Relaxed crystal structures

CsCoF3 (R-3m), relaxed in r2SCAN:
{"group": "R-3m", "cell": {"a": 6.197, "c": 22.376}, "sites": [["Cs", "3a", 0, 0, 0], ["Cs", "6c", 0, 0, 0.2137], ["Co", "3b", 0, 0, 0.5], ["Co", "6c", 0, 0, 0.3782], ["F", "9e", 0.5, 0, 0], ["F", "18h", 0.1435, -0.1435, 0.5594]]}

KCoF3 (Pm-3m), relaxed in r2SCAN:
{"group": "Pm-3m", "cell": {"a": 4.051}, "sites": [["K", "1a", 0, 0, 0], ["Co", "1b", 0.5, 0.5, 0.5], ["F", "3c", 0, 0.5, 0.5]]}

LaCoO2F (P4/mmm), relaxed in r2SCAN:
{"group": "P4/mmm", "cell": {"a": 3.952, "c": 3.905}, "sites": [["La", "1d", 0.5, 0.5, 0.5], ["Co", "1a", 0, 0, 0], ["O", "2f", 0, 0.5, 0], ["F", "1b", 0, 0, 0.5]]}

LaCoO2F (Pnma), relaxed in r2SCAN:
{"group": "Pbnm", "cell": {"a": 5.616, "b": 5.67, "c": 8.047}, "sites": [["La", "4c", 0.9617, 0.0407, 0.25], ["Co", "4b", 0.5, 0, 0], ["F", "4c", 0.1079, 0.4765, 0.25], ["O", "8d", 0.7197, 0.2792, 0.0585]]}

Mg2NiCo2Se5 (I-4m2), relaxed in r2SCAN:
{"group": "I-4m2", "cell": {"a": 4.041, "c": 28.006}, "sites": [["Ni", "2a", 0, 0, 0], ["Co", "4e", 0, 0, 0.4095], ["Mg", "4e", 0, 0, 0.1944], ["Se", "4f", 0, 0.5, 0.0428], ["Se", "4f", 0, 0.5, 0.6385], ["Se", "2c", 0, 0.5, 0.25]]}

Mg2NiCo2Se5 (P-4m2), relaxed in r2SCAN:
{"group": "P-4m2", "cell": {"a": 4.047, "c": 28.067}, "sites": [["Co", "2g", 0, 0.5, 0.0471], ["Co", "2g", 0, 0.5, 0.8587], ["Ni", "2g", 0, 0.5, 0.235], ["Mg", "2g", 0, 0.5, 0.6666], ["Mg", "2g", 0, 0.5, 0.4445], ["Se", "1a", 0, 0, 0], ["Se", "2f", 0.5, 0.5, 0.0942], ["Se", "2e", 0, 0, 0.1873], ["Se", "2f", 0.5, 0.5, 0.2778], ["Se", "2e", 0, 0, 0.389], ["Se", "1c", 0.5, 0.5, 0.5]]}

Zn2NiCo2Se5 (P-4m2), relaxed in r2SCAN:
{"group": "P-4m2", "cell": {"a": 3.971, "c": 27.296}, "sites": [["Co", "2g", 0, 0.5, 0.0497], ["Co", "2g", 0, 0.5, 0.8512], ["Ni", "2g", 0, 0.5, 0.2435], ["Zn", "2g", 0, 0.5, 0.6573], ["Zn", "2g", 0, 0.5, 0.4476], ["Se", "1a", 0, 0, 0], ["Se", "2f", 0.5, 0.5, 0.0994], ["Se", "2e", 0, 0, 0.1981], ["Se", "2f", 0.5, 0.5, 0.2904], ["Se", "2e", 0, 0, 0.3952], ["Se", "1c", 0.5, 0.5, 0.5]]}

Mn6Co4Al5 (I4/mmm), relaxed in r2SCAN:
{"group": "I4/mmm", "cell": {"a": 2.81, "c": 47.325}, "sites": [["Al", "2a", 0, 0, 0], ["Co", "4e", 0, 0, 0.4701], ["Al", "4e", 0, 0, 0.0603], ["Co", "4e", 0, 0, 0.41], ["Al", "4e", 0, 0, 0.1201], ["Mn", "4e", 0, 0, 0.3439], ["Mn", "4e", 0, 0, 0.194], ["Mn", "4e", 0, 0, 0.2686]]}
